Relaxed structures from a DFT study of Sc on Al's site at the I2 stacking fault on (0001) in AlN (P63mc)

They can include metastable forms and reference structures, such as a clean host or a free molecule. Learned potentials proposed many of the starting structures, and made any amorphous part.

A guest at one site (Al119N120Sc), relaxed in r2SCAN:
240
Lattice="9.3213 -5.3817 0 0 10.7633 0 -1.5536 -0.8969 24.9637" pbc="T T T"
N 4.662 -2.69 1.864
N 7.769 -2.691 1.864
N 0.001 0 1.865
N 3.108 0 1.864
N 6.215 0 1.863
N 1.554 2.691 1.864
N 4.661 2.691 1.863
N 7.768 2.691 1.864
N 0.001 5.382 1.864
N 3.108 5.382 1.863
N 6.215 5.382 1.864
N 1.554 8.074 1.864
Al 6.215 -3.587 2.457
Al 1.554 -0.896 2.459
Al 4.661 -0.897 2.458
Al 7.769 -0.897 2.456
Al 0.001 1.794 2.459
Al 3.108 1.794 2.458
Al 6.214 1.794 2.456
Al 1.554 4.485 2.458
Al 4.661 4.484 2.456
Al 7.769 4.485 2.458
Al 0.001 7.176 2.457
Al 3.108 7.176 2.456
N 6.216 -3.588 4.351
N 1.554 -0.896 4.354
N 4.662 -0.897 4.354
N 7.769 -0.897 4.351
N 0.001 1.794 4.354
N 3.108 1.794 4.354
N 6.214 1.794 4.351
N 1.554 4.485 4.354
N 4.661 4.484 4.351
N 7.768 4.485 4.354
N 0.001 7.177 4.351
N 3.107 7.177 4.351
Al 4.662 -2.692 4.944
Al 7.768 -2.69 4.947
Al 0 0 4.948
Al 3.108 0 4.948
Al 6.217 0.001 4.944
Al 1.554 2.692 4.948
Al 4.661 2.691 4.947
Al 7.768 2.689 4.944
Al 0 5.383 4.944
Al 3.109 5.383 4.944
Al 6.213 5.382 4.944
Al 1.554 8.073 4.947
N 4.664 -2.695 6.838
N 7.769 -2.691 6.843
N -0.001 -0.001 6.845
N 3.11 -0.001 6.845
N 6.22 0 6.838
N 1.554 2.694 6.845
N 4.661 2.691 6.843
N 7.766 2.687 6.838
N -0.002 5.386 6.838
N 3.11 5.386 6.838
N 6.21 5.382 6.838
N 1.554 8.074 6.843
Al 6.217 -3.59 7.437
Al 1.554 -0.897 7.437
Al 4.67 -0.902 7.426
Al 7.772 -0.897 7.437
Al 0.001 1.794 7.437
Al 3.108 1.794 7.437
Al 6.213 1.792 7.437
Al 1.554 4.495 7.426
Al 4.658 4.485 7.437
Al 7.76 4.48 7.426
Al -0.001 7.178 7.437
Al 3.109 7.178 7.437
N 6.221 -3.594 9.334
N 1.554 -0.892 9.336
N 4.683 -0.909 9.313
N 7.777 -0.899 9.334
N 0.005 1.792 9.336
N 3.104 1.792 9.336
N 6.209 1.788 9.334
N 1.554 4.51 9.313
N 4.653 4.483 9.334
N 7.747 4.472 9.313
N -0.002 7.185 9.334
N 3.11 7.185 9.334
Al 4.671 -2.694 9.93
Al 7.773 -2.693 9.933
Al -0.027 -0.016 9.902
Al 3.136 -0.016 9.902
Al 6.223 -0.006 9.93
Al 1.554 2.723 9.902
Al 4.657 2.689 9.933
Al 7.759 2.687 9.93
Al 0.003 5.392 9.93
Al 3.106 5.392 9.93
Al 6.207 5.375 9.93
Al 1.554 8.078 9.933
N 4.683 -2.708 11.84
N 7.774 -2.694 11.845
N -0.121 -0.07 11.793
N 3.23 -0.07 11.793
N 6.241 -0.01 11.84
N 4.656 2.688 11.845
N 7.747 2.674 11.84
N 1.554 2.832 11.793
N -0.004 5.409 11.84
N 3.112 5.409 11.84
N 6.189 5.372 11.84
N 1.554 8.079 11.845
Al 7.73 -4.493 12.447
Al 3.134 -1.823 12.447
Sc 1.554 0.897 12.445
Al 4.7 0.889 12.447
Al -0.011 3.625 12.447
Al 3.12 3.625 12.447
Al -0.026 8.941 12.447
Al 6.221 -1.797 12.452
Al 7.768 0.897 12.454
Al 6.209 3.584 12.452
Al 1.554 6.286 12.452
Al 4.661 6.279 12.454
N 7.767 -4.483 14.362
N 3.107 -1.796 14.362
N 6.214 -1.793 14.363
N 4.663 0.899 14.362
N 7.768 0.897 14.364
N -0.002 3.589 14.362
N 3.11 3.589 14.362
N 6.216 3.589 14.363
N 1.554 6.277 14.363
N 4.661 6.279 14.364
N 0.001 8.967 14.362
N 1.554 0.897 14.513
Al 6.212 -3.586 14.973
Al 1.554 -0.916 15.006
Al 4.66 -0.896 14.971
Al 7.766 -0.895 14.973
Al -0.016 1.804 15.006
Al 3.124 1.804 15.006
Al 6.218 1.795 14.973
Al 1.554 4.483 14.971
Al 4.664 4.487 14.973
Al 7.77 4.486 14.971
Al 0.001 7.173 14.972
Al 3.108 7.173 14.973
N 6.213 -3.587 16.868
N 1.554 -0.913 16.894
N 4.66 -0.896 16.869
N 7.767 -0.895 16.868
N -0.014 1.802 16.894
N 3.122 1.802 16.894
N 6.217 1.795 16.868
N 1.554 4.484 16.869
N 4.663 4.486 16.868
N 7.77 4.486 16.869
N 0 7.174 16.868
N 3.108 7.174 16.868
Al 7.762 -4.485 17.473
Al 3.112 -1.799 17.473
Al 6.214 -1.793 17.464
Al 1.554 0.897 17.451
Al 4.668 0.896 17.473
Al 7.768 0.897 17.464
Al -0.002 3.594 17.473
Al 3.11 3.594 17.473
Al 6.215 3.588 17.464
Al 1.554 6.278 17.464
Al 4.661 6.279 17.464
Al -0.003 8.965 17.473
N 7.765 -4.486 19.366
N 3.111 -1.796 19.366
N 6.216 -1.794 19.36
N 1.554 0.897 19.355
N 4.665 0.895 19.366
N 7.768 0.897 19.36
N 0.001 3.592 19.366
N 3.108 3.592 19.366
N 6.214 3.588 19.36
N 1.554 6.28 19.36
N 4.661 6.279 19.36
N -0.003 8.968 19.366
Al 6.214 -3.587 19.957
Al 1.554 -0.896 19.951
Al 4.663 -0.898 19.958
Al 7.767 -0.896 19.957
Al 0.002 1.794 19.951
Al 3.107 1.794 19.951
Al 6.216 1.795 19.957
Al 1.554 4.487 19.958
Al 4.662 4.486 19.957
Al 7.767 4.484 19.958
Al 0 7.175 19.957
Al 3.108 7.175 19.957
N 1.554 -0.897 21.848
N 0.001 1.794 21.848
N 3.108 1.794 21.848
N 6.214 -3.587 21.851
N 4.662 -0.897 21.852
N 7.768 -0.896 21.851
N 6.216 1.795 21.851
N 1.554 4.486 21.852
N 4.662 4.485 21.851
N 7.768 4.485 21.852
N 0.001 7.175 21.851
N 3.108 7.175 21.851
Al 7.769 -4.484 22.443
Al 3.107 -1.794 22.443
Al 6.215 -1.794 22.446
Al 1.554 0.897 22.442
Al 4.661 0.898 22.443
Al 7.768 0.897 22.446
Al 0 3.587 22.443
Al 3.108 3.588 22.443
Al 6.215 3.588 22.446
Al 1.554 6.279 22.446
Al 4.661 6.279 22.446
Al 0.001 8.97 22.443
N 7.769 -4.484 24.339
N 3.107 -1.794 24.339
N 6.215 -1.794 24.34
N 1.554 0.897 24.338
N 4.661 0.897 24.339
N 7.768 0.897 24.34
N 0.001 3.588 24.339
N 3.108 3.588 24.339
N 6.215 3.588 24.34
N 1.554 6.279 24.34
N 4.661 6.279 24.34
N 0.001 8.97 24.339
Al 3.108 -3.587 24.933
Al 6.215 -3.588 24.933
Al 1.554 -0.896 24.933
Al 4.661 -0.897 24.932
Al 0.001 1.794 24.933
Al 3.107 1.794 24.932
Al 6.215 1.794 24.933
Al -1.552 4.485 24.933
Al 1.554 4.485 24.932
Al 4.661 4.485 24.933
Al 0.001 7.176 24.933
Al -1.552 9.867 24.933

A guest at one site (Al119N120Sc), relaxed in r2SCAN:
240
Lattice="9.3213 -5.3817 0 0 10.7633 0 -1.5536 -0.8969 24.9637" pbc="T T T"
N 4.661 -2.691 1.859
N 7.77 -2.692 1.865
N 0 0 1.866
N 3.105 -0.001 1.865
N 6.214 0 1.86
N 1.552 2.69 1.865
N 4.66 2.69 1.859
N 7.768 2.693 1.865
N 0 5.382 1.859
N 3.107 5.381 1.86
N 6.216 5.38 1.865
N 1.554 8.074 1.865
Al 6.213 -3.587 2.454
Al 1.552 -0.896 2.464
Al 4.662 -0.898 2.454
Al 7.768 -0.896 2.454
Al 0 1.791 2.464
Al 3.108 1.794 2.454
Al 6.213 1.793 2.454
Al 1.553 4.486 2.454
Al 4.66 4.483 2.454
Al 7.77 4.486 2.464
Al 0 7.174 2.454
Al 3.109 7.175 2.454
N 6.212 -3.586 4.347
N 4.662 -0.899 4.347
N 7.768 -0.895 4.347
N 3.11 1.795 4.347
N 6.212 1.793 4.347
N 1.553 4.487 4.347
N 4.659 4.483 4.347
N 0 7.172 4.347
N 3.109 7.175 4.347
N 1.551 -0.895 4.365
N 0 1.79 4.365
N 7.771 4.486 4.365
Al 4.66 -2.69 4.946
Al 7.762 -2.687 4.94
Al 3.114 0.003 4.94
Al 6.214 0 4.943
Al 1.56 2.695 4.94
Al 4.662 2.691 4.946
Al 7.767 2.683 4.94
Al 0 5.38 4.946
Al 3.107 5.381 4.943
Al 6.207 5.385 4.94
Al 1.554 8.065 4.94
Al 0 0 4.974
N 4.659 -2.69 6.843
N 7.755 -2.681 6.83
N 3.122 0.005 6.83
N 6.214 0 6.836
N 1.566 2.701 6.83
N 4.662 2.691 6.843
N 7.765 2.675 6.83
N 0 5.38 6.843
N 3.107 5.381 6.836
N 6.199 5.387 6.83
N 1.556 8.057 6.83
N 0 0 6.9
Al 6.213 -3.587 7.437
Al 1.591 -0.919 7.418
Al 4.668 -0.898 7.44
Al 7.765 -0.89 7.44
Al 0 1.837 7.418
Al 3.108 1.794 7.437
Al 6.21 1.787 7.44
Al 1.557 4.492 7.44
Al 4.653 4.484 7.44
Al 7.73 4.463 7.418
Al 0 7.174 7.437
Al 3.112 7.169 7.44
N 6.221 -3.592 9.337
N 1.692 -0.977 9.29
N 4.689 -0.905 9.337
N 7.76 -0.868 9.337
N 3.101 1.79 9.337
N 6.193 1.773 9.337
N 0 1.953 9.29
N 7.63 4.405 9.29
N 1.561 4.513 9.337
N 4.632 4.476 9.337
N 0 7.183 9.337
N 3.128 7.155 9.337
Al 4.666 -2.694 9.934
Al 7.753 -2.651 9.935
Sc 0 0 9.876
Al 3.149 -0.008 9.935
Al 6.214 0 9.943
Al 1.568 2.731 9.935
Al 4.655 2.687 9.934
Al 7.74 2.658 9.935
Al 0 5.388 9.934
Al 3.107 5.381 9.943
Al 6.172 5.374 9.935
Al 1.581 8.04 9.935
N 4.659 -2.69 11.846
N 7.764 -2.689 11.848
N 3.111 0.002 11.848
N 1.558 2.693 11.848
N 4.662 2.691 11.846
N 7.768 2.686 11.848
N 0 5.38 11.846
N 6.211 5.384 11.848
N 1.553 8.068 11.848
N 6.214 0 11.853
N 3.107 5.381 11.853
N 0 0 11.958
Al 7.758 -4.479 12.481
Al 3.106 -1.793 12.455
Al 6.211 -1.793 12.46
Al 1.563 0.902 12.481
Al 4.663 0.9 12.46
Al 7.769 0.893 12.46
Al 0 3.586 12.455
Al 3.111 3.588 12.46
Al 6.215 3.588 12.455
Al 1.552 6.275 12.46
Al 4.658 6.281 12.46
Al 0 8.958 12.481
N 7.758 -4.479 14.386
N 3.105 -1.793 14.365
N 6.211 -1.794 14.368
N 1.563 0.902 14.386
N 4.663 0.899 14.368
N 7.769 0.894 14.368
N 0 3.586 14.365
N 3.11 3.588 14.368
N 6.216 3.589 14.365
N 1.553 6.276 14.368
N 4.659 6.281 14.368
N 0 8.958 14.386
Al 6.208 -3.584 14.982
Al 1.553 -0.897 14.978
Al 4.659 -0.895 14.973
Al 7.767 -0.9 14.973
Al 0 1.793 14.978
Al 3.113 1.797 14.982
Al 6.217 1.794 14.973
Al 1.554 4.482 14.973
Al 4.663 4.486 14.973
Al 7.768 4.485 14.978
Al 0 7.168 14.982
Al 3.105 7.176 14.973
N 6.211 -3.586 16.875
N 1.554 -0.897 16.873
N 4.66 -0.896 16.869
N 7.767 -0.898 16.869
N 0 1.794 16.873
N 3.111 1.796 16.875
N 6.215 1.794 16.869
N 1.554 4.483 16.869
N 4.661 4.485 16.869
N 7.767 4.484 16.872
N 0 7.171 16.875
N 3.106 7.176 16.869
Al 7.767 -4.484 17.463
Al 3.107 -1.794 17.464
Al 6.213 -1.793 17.465
Al 1.555 0.897 17.463
Al 4.662 0.897 17.465
Al 7.767 0.895 17.465
Al 0 3.588 17.464
Al 3.108 3.589 17.465
Al 6.214 3.588 17.464
Al 1.554 6.277 17.465
Al 4.659 6.279 17.465
Al 0 8.968 17.463
N 7.767 -4.485 19.359
N 3.108 -1.794 19.36
N 6.214 -1.793 19.36
N 1.554 0.897 19.359
N 4.661 0.897 19.36
N 7.767 0.896 19.36
N 0 3.588 19.36
N 3.107 3.588 19.36
N 6.214 3.587 19.359
N 1.554 6.278 19.36
N 4.66 6.278 19.36
N 0 8.969 19.359
Al 6.214 -3.588 19.953
Al 1.553 -0.897 19.952
Al 4.661 -0.897 19.954
Al 7.768 -0.897 19.954
Al 0 1.794 19.952
Al 3.107 1.794 19.953
Al 6.214 1.794 19.954
Al 1.554 4.484 19.954
Al 4.661 4.485 19.954
Al 7.768 4.485 19.952
Al 0 7.175 19.953
Al 3.107 7.175 19.954
N 6.214 -3.588 21.848
N 1.553 -0.897 21.848
N 4.661 -0.897 21.849
N 7.768 -0.897 21.849
N 0 1.793 21.848
N 3.107 1.794 21.848
N 6.214 1.794 21.849
N 1.554 4.484 21.849
N 4.661 4.485 21.849
N 7.768 4.484 21.848
N 0 7.175 21.848
N 3.107 7.175 21.849
Al 7.768 -4.485 22.442
Al 3.107 -1.794 22.442
Al 6.214 -1.795 22.442
Al 1.553 0.897 22.442
Al 4.661 0.897 22.442
Al 7.768 0.897 22.443
Al 0 3.587 22.442
Al 3.108 3.588 22.442
Al 6.215 3.588 22.443
Al 1.553 6.279 22.442
Al 4.661 6.278 22.443
Al 0 8.969 22.442
N 7.768 -4.486 24.338
N 3.106 -1.794 24.337
N 6.214 -1.795 24.337
N 1.553 0.896 24.338
N 4.661 0.897 24.337
N 7.768 0.898 24.338
N 0 3.587 24.337
N 3.108 3.588 24.337
N 6.215 3.588 24.338
N 1.553 6.279 24.337
N 4.661 6.278 24.338
N -0.001 8.97 24.338
Al 6.215 -3.589 24.932
Al 1.552 -0.898 24.932
Al 4.661 -0.897 24.929
Al 7.768 -0.897 24.929
Al -0.001 1.793 24.932
Al 3.107 1.794 24.929
Al 6.214 1.795 24.932
Al 1.554 4.485 24.929
Al 4.662 4.484 24.932
Al 7.768 4.485 24.934
Al 0 7.177 24.932
Al 3.107 7.175 24.929

A guest at one site (Al119N120Sc), relaxed in r2SCAN:
240
Lattice="9.3213 -5.3817 0 0 10.7633 0 -1.5536 -0.8969 24.9637" pbc="T T T"
N 4.661 -2.691 1.868
N 7.768 -2.691 1.867
N 0.001 0 1.868
N 3.108 0 1.866
N 6.215 0 1.866
N 1.554 2.691 1.866
N 4.661 2.691 1.865
N 7.768 2.691 1.866
N 0.001 5.382 1.868
N 3.108 5.382 1.866
N 6.215 5.382 1.866
N 1.554 8.073 1.867
Al 6.215 -3.588 2.46
Al 1.554 -0.897 2.461
Al 4.661 -0.897 2.46
Al 7.768 -0.897 2.461
Al 0.001 1.794 2.461
Al 3.108 1.794 2.46
Al 6.215 1.794 2.46
Al 1.554 4.485 2.46
Al 4.661 4.485 2.46
Al 7.768 4.485 2.46
Al 0 7.176 2.46
Al 3.108 7.175 2.461
N 6.215 -3.588 4.355
N 1.554 -0.897 4.355
N 4.661 -0.897 4.355
N 7.769 -0.897 4.356
N 0.001 1.794 4.355
N 3.108 1.794 4.355
N 6.215 1.794 4.355
N 1.555 4.485 4.355
N 4.661 4.485 4.355
N 7.768 4.484 4.355
N 0 7.176 4.355
N 3.108 7.176 4.356
Al 4.662 -2.691 4.949
Al 7.768 -2.691 4.949
Al 0 0 4.949
Al 3.108 0 4.949
Al 6.215 0 4.949
Al 1.554 2.691 4.949
Al 4.661 2.691 4.948
Al 7.768 2.69 4.949
Al 0.001 5.382 4.949
Al 3.108 5.382 4.949
Al 6.214 5.382 4.949
Al 1.554 8.073 4.949
N 4.662 -2.69 6.843
N 7.768 -2.692 6.843
N -0.001 -0.001 6.845
N 3.108 0 6.843
N 6.216 -0.001 6.845
N 1.554 2.691 6.843
N 4.661 2.691 6.843
N 7.768 2.689 6.843
N 0.002 5.382 6.843
N 3.108 5.383 6.845
N 6.214 5.382 6.843
N 1.553 8.073 6.843
Al 6.215 -3.588 7.44
Al 1.554 -0.897 7.437
Al 4.661 -0.897 7.437
Al 7.771 -0.899 7.436
Al 0.001 1.794 7.437
Al 3.108 1.794 7.437
Al 6.215 1.794 7.437
Al 1.554 4.485 7.437
Al 4.661 4.485 7.437
Al 7.765 4.483 7.436
Al 0.001 7.176 7.44
Al 3.108 7.179 7.436
N 6.215 -3.588 9.337
N 1.553 -0.895 9.332
N 4.662 -0.895 9.332
N 7.776 -0.901 9.329
N 0.002 1.792 9.332
N 3.108 1.794 9.332
N 6.214 1.792 9.332
N 1.556 4.485 9.332
N 4.659 4.485 9.332
N 7.761 4.48 9.33
N 0.001 7.176 9.337
N 3.108 7.184 9.329
Al 4.662 -2.687 9.931
Al 7.772 -2.693 9.931
Al -0.008 -0.005 9.917
Al 3.108 0.001 9.926
Al 6.223 -0.005 9.917
Al 1.555 2.69 9.926
Al 4.661 2.69 9.926
Al 7.765 2.689 9.931
Al 0.004 5.38 9.931
Al 3.108 5.391 9.917
Al 6.211 5.38 9.931
Al 1.554 8.076 9.931
N 4.663 -2.681 11.84
N 7.776 -2.697 11.84
N -0.021 -0.012 11.816
N 3.108 0.005 11.837
N 6.236 -0.012 11.816
N 1.558 2.689 11.837
N 4.657 2.689 11.837
N 7.761 2.685 11.84
N 0.01 5.378 11.84
N 3.108 5.406 11.816
N 6.206 5.378 11.84
N 1.552 8.082 11.84
Al 7.76 -4.492 12.446
Al 6.225 -1.797 12.446
Al 1.527 0.881 12.418
Al 4.689 0.881 12.418
Al 7.776 0.89 12.446
Al 3.108 3.619 12.418
Al 1.556 6.289 12.446
Al 4.659 6.289 12.446
Al -0.01 8.966 12.446
Al 3.108 -1.787 12.451
Al 0.006 3.584 12.451
Al 6.209 3.584 12.451
N 1.431 0.826 14.306
N 4.785 0.826 14.306
N 3.108 3.73 14.306
N 7.742 -4.496 14.355
N 3.108 -1.784 14.363
N 6.238 -1.811 14.356
N 7.795 0.886 14.356
N 0.009 3.583 14.363
N 6.206 3.583 14.363
N 1.55 6.307 14.356
N 4.665 6.307 14.356
N -0.022 8.952 14.355
Al 6.215 -3.588 14.968
Al 1.524 -0.924 14.962
Al 4.691 -0.924 14.962
Al 7.777 -0.902 14.967
Al -0.038 1.781 14.962
Sc 3.108 1.794 14.953
Al 6.253 1.781 14.962
Al 1.546 4.524 14.962
Al 4.669 4.524 14.962
Al 7.76 4.48 14.967
Al 0.001 7.176 14.968
Al 3.108 7.185 14.967
N 6.215 -3.588 16.867
N 1.55 -0.897 16.865
N 4.665 -0.897 16.865
N 7.771 -0.898 16.865
N -0.001 1.79 16.865
N 6.217 1.79 16.865
N 1.556 4.488 16.865
N 4.659 4.488 16.865
N 7.766 4.483 16.865
N 0.001 7.176 16.867
N 3.108 7.178 16.865
N 3.108 1.794 17.006
Al 7.765 -4.487 17.464
Al 3.108 -1.791 17.46
Al 6.218 -1.796 17.464
Al 1.537 0.887 17.497
Al 4.678 0.887 17.497
Al 7.772 0.895 17.464
Al 0.003 3.586 17.46
Al 3.108 3.607 17.497
Al 6.212 3.586 17.46
Al 1.554 6.283 17.464
Al 4.661 6.283 17.464
Al -0.003 8.968 17.464
N 7.766 -4.485 19.36
N 3.108 -1.792 19.359
N 6.216 -1.795 19.36
N 1.541 0.889 19.384
N 4.674 0.889 19.384
N 7.77 0.896 19.36
N 0.002 3.587 19.359
N 3.108 3.603 19.384
N 6.213 3.587 19.359
N 1.554 6.281 19.36
N 4.662 6.281 19.36
N -0.001 8.968 19.36
Al 3.108 1.794 19.945
Al 6.215 -3.588 19.956
Al 1.552 -0.903 19.964
Al 4.664 -0.903 19.964
Al 7.769 -0.897 19.955
Al -0.006 1.795 19.964
Al 6.221 1.795 19.964
Al 1.55 4.49 19.964
Al 4.665 4.49 19.964
Al 7.767 4.484 19.955
Al 0.001 7.176 19.956
Al 3.108 7.177 19.955
N 3.108 1.794 21.848
N 6.215 -3.588 21.851
N 1.554 -0.901 21.857
N 4.661 -0.901 21.857
N 7.768 -0.897 21.851
N -0.003 1.796 21.857
N 6.218 1.796 21.857
N 1.551 4.487 21.857
N 4.664 4.487 21.857
N 7.769 4.485 21.851
N 0.001 7.176 21.851
N 3.108 7.175 21.851
Al 7.767 -4.485 22.448
Al 3.108 -1.796 22.45
Al 6.216 -1.795 22.448
Al 1.555 0.897 22.443
Al 4.661 0.897 22.443
Al 7.77 0.896 22.448
Al -0.001 3.589 22.45
Al 3.108 3.587 22.443
Al 6.216 3.589 22.45
Al 1.554 6.28 22.448
Al 4.661 6.28 22.448
Al 0 8.969 22.448
N 7.768 -4.485 24.343
N 3.108 -1.795 24.343
N 6.216 -1.794 24.342
N 1.554 0.897 24.34
N 4.661 0.897 24.34
N 7.769 0.896 24.343
N 0 3.588 24.344
N 3.108 3.588 24.34
N 6.215 3.588 24.343
N 1.554 6.28 24.342
N 4.661 6.28 24.343
N 0 8.969 24.343
Al 6.215 -3.588 24.937
Al 1.554 -0.897 24.935
Al 4.662 -0.897 24.935
Al 7.768 -0.897 24.937
Al 0.001 1.793 24.935
Al 3.108 1.794 24.934
Al 6.215 1.793 24.935
Al 1.555 4.485 24.935
Al 4.661 4.485 24.935
Al 7.768 4.485 24.937
Al 0.001 7.176 24.937
Al 3.108 7.176 24.937

A guest at one site (Al119N120Sc), relaxed in r2SCAN:
240
Lattice="9.3213 -5.3817 0 0 10.7633 0 -1.5536 -0.8969 24.9637" pbc="T T T"
N 4.66 -2.694 1.855
N 7.766 -2.69 1.855
N -0.002 -0.002 1.855
N 3.107 0.003 1.873
N 6.217 -0.002 1.855
N 1.557 2.689 1.873
N 4.658 2.688 1.873
N 7.77 2.692 1.855
N -0.002 5.382 1.855
N 3.107 5.384 1.855
N 6.217 5.382 1.855
N 1.555 8.069 1.855
Al 1.548 -0.902 2.449
Al 4.667 -0.902 2.449
Al -0.007 1.79 2.449
Al 6.221 1.79 2.449
Al 1.553 4.492 2.449
Al 4.662 4.492 2.449
Al 6.215 -3.588 2.452
Al 7.769 -0.898 2.455
Al 3.107 1.793 2.481
Al 7.767 4.484 2.455
Al 0 7.175 2.452
Al 3.107 7.176 2.455
N 6.215 -3.589 4.345
N 1.541 -0.908 4.338
N 4.673 -0.908 4.338
N -0.015 1.787 4.338
N 6.23 1.787 4.338
N 1.551 4.5 4.338
N 4.664 4.5 4.338
N 0 7.175 4.345
N 7.769 -0.898 4.352
N 3.107 1.793 4.407
N 7.767 4.483 4.352
N 3.107 7.176 4.352
Al 4.664 -2.699 4.948
Al 7.76 -2.691 4.948
Al 0 -0.001 4.946
Al 3.107 -0.044 4.925
Al 6.215 -0.001 4.946
Al 1.516 2.712 4.925
Al 4.699 2.712 4.925
Al 7.776 2.691 4.948
Al -0.004 5.387 4.948
Al 3.107 5.381 4.946
Al 6.219 5.387 4.948
Al 1.551 8.065 4.948
N 4.668 -2.722 6.845
N 7.739 -2.683 6.845
N 3.107 -0.162 6.796
N 0.009 0.004 6.848
N 6.206 0.004 6.848
N 7.798 2.699 6.845
N 1.415 2.77 6.796
N 4.8 2.77 6.796
N -0.022 5.402 6.845
N 3.107 5.371 6.848
N 6.237 5.402 6.845
N 1.547 8.042 6.845
Al 1.543 -0.939 7.443
Al 4.672 -0.939 7.443
Al 7.761 -0.894 7.442
Al -0.042 1.804 7.443
Sc 3.107 1.793 7.378
Al 6.256 1.804 7.443
Al 1.523 4.515 7.443
Al 4.691 4.515 7.443
Al 7.775 4.488 7.442
Al 3.107 7.167 7.442
Al 6.215 -3.589 7.451
Al 0 7.175 7.451
N 6.215 -3.589 9.349
N 1.554 -0.902 9.343
N 4.661 -0.902 9.344
N 7.766 -0.896 9.342
N -0.004 1.796 9.343
N 6.218 1.796 9.344
N 1.55 4.486 9.343
N 4.665 4.486 9.343
N 7.77 4.485 9.342
N 0 7.175 9.349
N 3.107 7.172 9.342
N 3.107 1.793 9.444
Al 4.66 -2.696 9.943
Al 7.765 -2.688 9.943
Al 0.002 0 9.938
Al 6.213 0 9.938
Al 7.771 2.693 9.943
Al -0.004 5.382 9.943
Al 3.107 5.379 9.938
Al 6.219 5.382 9.943
Al 1.555 8.068 9.943
Al 3.107 -0.013 9.965
Al 1.543 2.696 9.965
Al 4.671 2.696 9.965
N 0.003 0.001 11.848
N 6.212 0.001 11.848
N 3.107 5.378 11.848
N 4.66 -2.695 11.852
N 7.766 -2.689 11.852
N 3.107 -0.011 11.869
N 1.545 2.695 11.869
N 4.67 2.695 11.869
N 7.77 2.692 11.852
N -0.003 5.381 11.852
N 6.218 5.381 11.852
N 1.555 8.069 11.852
Al 7.77 -4.484 12.457
Al 3.107 -1.802 12.467
Al 6.212 -1.794 12.457
Al 1.554 0.896 12.463
Al 4.661 0.896 12.464
Al 7.766 0.898 12.457
Al -0.006 3.591 12.467
Al 3.107 3.587 12.464
Al 6.221 3.59 12.467
Al 1.553 6.275 12.457
Al 4.661 6.275 12.457
Al 0.003 8.97 12.457
N 7.769 -4.485 14.365
N 3.107 -1.798 14.372
N 6.213 -1.794 14.365
N 1.554 0.896 14.37
N 4.661 0.896 14.37
N 7.767 0.897 14.366
N -0.003 3.589 14.372
N 3.107 3.587 14.37
N 6.218 3.589 14.372
N 1.554 6.276 14.365
N 4.661 6.276 14.366
N 0.002 8.969 14.365
Al 6.215 -3.588 14.971
Al 1.554 -0.898 14.974
Al 4.66 -0.898 14.974
Al 7.765 -0.896 14.974
Al 0 1.794 14.974
Al 3.107 1.793 14.975
Al 6.215 1.794 14.974
Al 1.553 4.484 14.974
Al 4.662 4.484 14.974
Al 7.771 4.486 14.974
Al 0 7.175 14.971
Al 3.107 7.172 14.974
N 6.215 -3.588 16.867
N 1.554 -0.898 16.868
N 4.661 -0.898 16.868
N 7.767 -0.897 16.868
N 0 1.793 16.868
N 3.107 1.793 16.869
N 6.215 1.793 16.869
N 1.553 4.484 16.868
N 4.661 4.484 16.869
N 7.769 4.485 16.868
N 0 7.175 16.867
N 3.107 7.173 16.868
Al 7.768 -4.485 17.462
Al 3.107 -1.795 17.461
Al 6.214 -1.795 17.462
Al 1.554 0.896 17.462
Al 4.661 0.896 17.462
Al 7.768 0.897 17.462
Al 0 3.587 17.461
Al 3.107 3.587 17.462
Al 6.215 3.588 17.461
Al 1.553 6.278 17.462
Al 4.661 6.278 17.462
Al 0.001 8.969 17.462
N 7.768 -4.485 19.357
N 3.107 -1.794 19.356
N 6.214 -1.795 19.357
N 1.554 0.896 19.357
N 4.661 0.896 19.357
N 7.768 0.896 19.357
N 0 3.587 19.356
N 3.107 3.587 19.357
N 6.215 3.587 19.357
N 1.554 6.278 19.357
N 4.661 6.278 19.357
N 0.001 8.969 19.357
Al 6.215 -3.589 19.951
Al 1.554 -0.897 19.951
Al 4.66 -0.897 19.951
Al 7.768 -0.898 19.95
Al 0.001 1.793 19.951
Al 3.107 1.793 19.951
Al 6.214 1.793 19.95
Al 1.554 4.484 19.951
Al 4.661 4.484 19.95
Al 7.769 4.484 19.951
Al 0 7.175 19.951
Al 3.107 7.175 19.95
N 6.215 -3.589 21.845
N 1.554 -0.897 21.846
N 4.66 -0.897 21.846
N 7.769 -0.898 21.845
N 0.001 1.793 21.846
N 3.107 1.793 21.846
N 6.214 1.793 21.845
N 1.554 4.483 21.846
N 4.66 4.484 21.845
N 7.769 4.485 21.846
N 0 7.176 21.845
N 3.107 7.176 21.845
Al 7.769 -4.485 22.441
Al 3.106 -1.794 22.441
Al 6.214 -1.795 22.437
Al 1.554 0.896 22.442
Al 4.66 0.897 22.441
Al 7.768 0.896 22.438
Al 0 3.586 22.441
Al 3.107 3.586 22.441
Al 6.215 3.587 22.437
Al 1.554 6.278 22.437
Al 4.661 6.278 22.438
Al 0.001 8.969 22.441
N 7.77 -4.484 24.337
N 3.106 -1.794 24.337
N 6.214 -1.794 24.331
N 1.554 0.896 24.338
N 4.659 0.897 24.337
N 7.768 0.896 24.331
N 0 3.585 24.337
N 3.108 3.585 24.337
N 6.215 3.587 24.331
N 1.554 6.278 24.331
N 4.661 6.278 24.332
N 0.002 8.97 24.337
Al 6.214 -3.587 24.926
Al 1.554 -0.895 24.936
Al 4.662 -0.898 24.926
Al 7.767 -0.897 24.926
Al 0.002 1.792 24.936
Al 3.106 1.792 24.936
Al 6.215 1.794 24.926
Al 1.554 4.485 24.926
Al 4.662 4.484 24.926
Al 7.767 4.483 24.926
Al 0.001 7.174 24.926
Al 3.107 7.174 24.926
